Relaxed surfaces of HgMgS2 (I-42d)

Miller indices refer to the conventional cell with roughly a = 5.8 Å, c = 11.5 Å. A slab's termination, or an adsorbate's site, needn't be the most stable one. Unless it was free, the lattice is the bulk crystal's, which may come from another functional.

A (110) slab (6 Hg, 6 Mg and 12 S atoms), relaxed in r2SCAN:
24
Lattice="7.1078 0 0 -2.4205 6.683 0 0 0 24.6735" pbc="T T F"
S -1.229 5.752 7
S 3.562 2.632 7.183
Hg 3.239 0.263 7.687
Mg 5.719 3.477 7.703
Hg 4.724 6.562 9.086
Mg 2.392 3.322 9.199
S 0.1 2.469 9.266
S 2.319 5.759 9.39
S 3.569 2.402 11.179
S -1.14 5.872 11.319
Hg -1.127 3.317 11.427
Mg 1.192 6.634 11.388
Hg 2.426 3.317 13.246
Mg -2.362 6.634 13.285
S 2.414 5.872 13.354
S 0.015 2.402 13.494
S -1.235 5.759 15.284
S 3.654 2.469 15.407
Mg -1.162 3.322 15.475
Hg 1.17 6.562 15.587
Hg 6.793 0.263 16.987
Mg 2.165 3.477 16.971
S 0.008 2.632 17.491
S 2.325 5.752 17.673

A (102) slab (10 Hg, 10 Mg and 20 S atoms), relaxed in r2SCAN:
40
Lattice="5.772 0 0 0 16.3926 0 0 0 22.6665" pbc="T T F"
S 4.366 2.141 6.996
S 4.447 6.143 7.08
S 4.222 14.36 7.104
S 4.269 10.11 7.219
Mg 5.543 4.111 7.629
Hg 5.449 0.017 7.682
Mg 5.536 8.166 7.69
Hg 5.351 12.26 7.677
Hg 3.069 2.103 9.166
Hg 3.092 6.147 9.197
Mg 2.943 10.237 9.25
S 1.622 12.302 9.227
Mg 2.939 14.364 9.192
S 1.458 4.126 9.325
S 1.542 8.234 9.287
S 1.568 16.384 9.341
S 4.387 14.477 11.207
Mg 0.112 0.043 11.302
S 4.514 2.082 11.333
S 4.28 10.279 11.333
Hg 0.062 12.346 11.267
Mg 0.112 4.122 11.364
Hg 0.062 8.211 11.4
S 4.387 6.08 11.46
S 1.458 0.039 13.341
S 1.568 4.173 13.325
S 1.622 8.255 13.439
Mg 2.943 10.32 13.417
S 1.542 12.323 13.379
Hg 3.069 2.062 13.501
Mg 2.939 6.194 13.474
Hg 3.092 14.41 13.469
Mg 5.543 0.054 15.037
Hg 5.449 4.148 14.984
Hg 5.351 8.298 14.989
Mg 5.536 12.392 14.976
S 4.269 10.447 15.448
S 4.222 6.197 15.562
S 4.447 14.414 15.586
S 4.366 2.024 15.671

A (101) slab (12 Hg, 12 Mg and 24 S atoms), relaxed in r2SCAN with the first 22 atoms held:
48
Lattice="7.1078 0 0 -2.4205 10.5496 0 0 0 29.833" pbc="T T F"
Hg 4.764 1.041 11.685
Hg 0 6.316 11.685
S 3.616 3.246 12.331
S -1.148 8.521 12.331
Hg 1.21 2.62 12.977
Hg 3.554 7.895 12.977
S -0.024 4.748 13.719
S 2.32 10.022 13.719
Mg 4.764 4.199 14.27
Mg 0 9.474 14.27
S 1.186 0.936 14.917
S 3.53 6.211 14.917
Mg 5.974 0.504 15.563
Mg 1.21 5.778 15.563
S 4.826 2.593 16.114
S 0.062 7.867 16.114
Hg 2.421 2.083 16.856
Hg 4.764 7.357 16.856
S 1.273 4.288 17.502
S 3.616 9.562 17.502
Hg 5.974 3.662 18.148
Hg 1.21 8.936 18.148
S 1.365 7.003 7.098
Hg -0.649 7.927 7.727
S 2.388 3.888 8.391
S 4.632 9.295 8.375
Mg 2.523 8.165 8.805
Hg 3.049 1.712 8.858
Mg 0.254 3.61 9.477
S 5.834 5.359 9.692
S 1.142 10.18 9.819
Mg 3.611 4.817 10.387
Mg -1.327 9.937 10.38
S 0.073 1.608 10.875
S 2.411 6.868 10.95
S 2.394 0.487 18.902
S 4.785 5.874 18.933
Mg 2.494 5.15 19.422
Mg 0.046 0.036 19.482
S 1.045 7.129 20.024
S 6.019 2.054 20.132
Mg 3.677 1.916 20.353
Mg -1.258 6.822 21.034
Hg 2.883 8.152 21.054
S 2.677 3.773 21.39
S 4.941 9.107 21.475
Hg 0.453 4.227 22.061
S 5.732 5.36 22.872
